Relaxed structures: P63mc InN(11-20) on Pm-3m BaSnO3(100)

1 cell of InN(11-20) on 2 of BaSnO3(100), with [1-100] along [011]; the film is strained by +1.9% and −4.9% in the plane and +1.9% along its normal. The learned potential PET-MAD placed the film on the substrate, for up to three pairs of terminations. DFT then relaxed up to 6 Å on each side of the interface, with the rest of the substrate held and the rest of the film rigid, and the same atoms of each slab alone.

The interface (10 Ba, 26 In, 26 N, 30 O and 10 Sn atoms), relaxed in r2SCAN+rVV10:
102
Lattice="4.1233 4.1233 0 -4.1233 4.1233 0 0 0 56" pbc="T T F"
O 2.059 2.06 6.972
O 2.059 6.183 6.972
Ba -4.122 4.122 7.096
Ba 0.001 4.122 7.096
O 0 2.06 9.032
O -2.061 4.122 9.032
O 2.062 4.122 9.032
Sn -2.063 6.183 9.011
O 0 6.183 9.032
Sn 2.061 6.183 9.011
O -2.063 2.062 11.081
O 2.061 2.062 11.081
Ba -0.003 4.12 11.11
Ba 4.121 4.12 11.11
Sn -2.062 2.062 13.145
O 0 2.062 13.145
Sn 2.062 2.062 13.145
O -2.062 4.123 13.145
O 2.062 4.123 13.145
O 0 6.185 13.145
Ba 0 0 15.206
O -2.062 2.062 15.206
O 2.062 2.062 15.206
Ba 0 4.123 15.206
Sn -2.062 2.062 17.268
O 0 2.062 17.268
Sn 2.062 2.062 17.268
O -2.062 4.123 17.268
O 2.062 4.123 17.268
O 0 6.185 17.268
Ba 0 0 19.329
O -2.062 2.062 19.329
O 2.062 2.062 19.329
Ba 0 4.123 19.329
O -0.001 2.017 21.315
O -2.017 4.125 21.315
Sn -2.046 2.076 21.393
O 2.039 4.123 21.431
Sn -2.075 6.17 21.393
O 0 6.207 21.431
Ba 0.045 4.122 23.38
Ba 0.002 8.202 23.38
O 1.887 1.946 23.478
O -1.945 2.237 23.478
O 2.442 4.153 25.283
O -0.029 5.805 25.283
Sn 1.966 2.109 25.555
Sn -2.108 2.158 25.555
O -0.06 2.764 25.817
O -2.763 4.184 25.817
In 3.6 4.135 27.301
In -0.01 4.648 27.301
N 1.942 5.583 27.5
N -1.458 6.306 27.5
In 1.402 2.087 29.197
In -2.085 2.723 29.196
N -0.136 3.597 29.166
N -3.595 4.261 29.166
In 3.457 4.144 30.959
In -0.019 4.791 30.958
N 1.931 5.674 30.988
N -1.55 6.318 30.989
In 1.388 2.081 32.77
In -2.079 2.736 32.769
N -0.13 3.628 32.769
N -3.626 4.256 32.769
In 3.45 4.142 34.573
In -0.018 4.798 34.572
N 1.931 5.69 34.572
N -1.564 6.317 34.573
In 1.388 2.081 36.377
In -2.079 2.736 36.376
N -0.13 3.628 36.376
N -3.626 4.256 36.377
In 3.45 4.142 38.181
In -0.018 4.798 38.18
N 1.931 5.69 38.18
N -1.564 6.317 38.18
In 1.388 2.081 39.984
In -2.079 2.736 39.983
N -0.13 3.628 39.983
N -3.626 4.256 39.984
In 3.45 4.142 41.788
In -0.018 4.798 41.787
N 1.931 5.69 41.787
N -1.564 6.317 41.788
In 1.388 2.081 43.592
In -2.079 2.736 43.591
N -0.13 3.628 43.591
N -3.626 4.256 43.591
In 3.435 4.139 45.37
In -0.013 4.813 45.368
N 1.936 5.706 45.402
N -1.581 6.313 45.403
In 1.363 2.055 47.227
In -2.052 2.764 47.225
N -0.113 3.642 47.192
N -3.64 4.24 47.193
In 3.188 4.11 48.791
In 0.015 5.06 48.79
N 1.963 5.743 49.036
N -1.616 6.285 49.038

The strained slab of P63mc InN(11-20) alone (26 In and 26 N atoms), relaxed in r2SCAN+rVV10:
52
Lattice="4.1233 4.1233 0 -4.1233 4.1233 0 0 0 35.84" pbc="T T F"
N 1.94 5.754 7.063
N -1.624 6.313 7.063
In 3.201 4.137 7.285
In -0.008 5.051 7.284
In 1.36 2.078 8.875
In -2.072 2.77 8.875
N -0.13 3.648 8.905
N -3.643 4.26 8.905
In 3.428 4.154 10.722
In -0.025 4.825 10.721
N 1.926 5.717 10.703
N -1.588 6.326 10.704
In 1.379 2.094 12.509
In -2.089 2.75 12.508
N -0.14 3.642 12.508
N -3.635 4.269 12.509
In 3.44 4.156 14.313
In -0.027 4.811 14.312
N 1.922 5.704 14.312
N -1.573 6.331 14.312
In 1.379 2.094 16.116
In -2.089 2.75 16.115
N -0.14 3.642 16.116
N -3.635 4.269 16.116
In 3.44 4.156 17.92
In -0.027 4.811 17.919
N 1.922 5.704 17.919
N -1.573 6.331 17.92
In 1.379 2.094 19.724
In -2.089 2.75 19.723
N -0.14 3.642 19.723
N -3.635 4.269 19.723
In 3.44 4.156 21.527
In -0.027 4.811 21.526
N 1.922 5.704 21.526
N -1.573 6.331 21.527
In 1.379 2.094 23.331
In -2.089 2.75 23.33
N -0.14 3.642 23.33
N -3.635 4.269 23.331
In 3.426 4.152 25.109
In -0.023 4.827 25.108
N 1.927 5.72 25.142
N -1.591 6.326 25.142
N -0.123 3.655 26.932
N -3.65 4.253 26.933
In 1.353 2.068 26.967
In -2.062 2.777 26.965
In 3.178 4.123 28.531
In 0.006 5.074 28.529
N 1.954 5.757 28.775
N -1.625 6.298 28.777

The interface (10 Ba, 26 In, 26 N, 30 O and 10 Sn atoms), relaxed in r2SCAN+rVV10:
102
Lattice="4.1233 4.1233 0 -4.1233 4.1233 0 0 0 56" pbc="T T F"
O -0.001 2.059 6.801
Sn 2.06 2.06 6.819
O -2.059 4.122 6.801
O 2.064 4.122 6.801
O -0.001 6.182 6.801
Sn 2.06 6.184 6.819
Ba -0.002 4.12 8.792
O -2.062 6.184 8.845
O 2.062 6.184 8.845
Ba -0.002 8.243 8.792
O 0.001 2.061 10.902
O -2.059 4.122 10.902
O 2.064 4.122 10.902
Sn -2.061 6.183 10.907
O 0.001 6.184 10.902
Sn 2.062 6.183 10.907
Ba 0 0 12.962
O -2.062 2.062 12.962
O 2.062 2.062 12.962
Ba 0 4.123 12.962
Sn -2.062 2.062 15.024
O 0 2.062 15.024
Sn 2.062 2.062 15.024
O -2.062 4.123 15.024
O 2.062 4.123 15.024
O 0 6.185 15.024
Ba 0 0 17.085
O -2.062 2.062 17.085
O 2.062 2.062 17.085
Ba 0 4.123 17.085
Sn -2.062 2.062 19.147
O 0 2.062 19.147
Sn 2.062 2.062 19.147
O -2.062 4.123 19.147
O 2.062 4.123 19.147
O 0 6.185 19.147
O -2.05 2.073 21.21
O 2.051 2.05 21.21
Ba -0.001 4.126 21.181
Ba 4.121 4.125 21.181
O 2.031 4.127 23.217
O -0.002 6.217 23.217
Sn -2.06 2.07 23.277
O -0.002 2.072 23.265
Sn 2.054 2.061 23.277
O -2.07 4.126 23.265
Ba 4.064 4.098 25.163
Ba 0.027 4.184 25.163
O 2.058 6.125 25.375
O -2 6.19 25.374
In 1.58 1.869 27.58
In -1.866 2.546 27.579
N 0.091 3.357 27.604
N -3.354 4.035 27.604
In 3.715 3.918 29.349
In 0.209 4.535 29.349
N 2.157 5.42 29.321
N -1.293 6.093 29.321
In 1.638 1.846 31.13
In -1.842 2.489 31.13
N 0.108 3.376 31.162
N -3.372 4.019 31.162
In 3.69 3.903 32.941
In 0.223 4.559 32.94
N 2.172 5.451 32.941
N -1.323 6.079 32.941
In 1.629 1.842 34.745
In -1.839 2.497 34.744
N 0.11 3.389 34.744
N -3.385 4.017 34.745
In 3.69 3.903 36.548
In 0.223 4.559 36.548
N 2.172 5.451 36.548
N -1.323 6.079 36.548
In 1.629 1.842 38.352
In -1.839 2.497 38.351
N 0.11 3.389 38.352
N -3.385 4.017 38.352
In 3.69 3.903 40.156
In 0.223 4.559 40.155
N 2.172 5.451 40.155
N -1.323 6.079 40.156
In 1.629 1.842 41.959
In -1.839 2.497 41.959
N 0.11 3.389 41.959
N -3.385 4.017 41.959
In 3.69 3.903 43.763
In 0.223 4.559 43.762
N 2.172 5.451 43.762
N -1.323 6.079 43.763
In 1.614 1.838 45.541
In -1.834 2.513 45.54
N 0.115 3.406 45.574
N -3.402 4.012 45.574
In 3.665 3.878 47.399
In 0.25 4.586 47.397
N 2.189 5.464 47.364
N -1.338 6.062 47.365
In 1.367 1.809 48.963
In -1.806 2.76 48.962
N 0.142 3.443 49.208
N -3.437 3.984 49.209
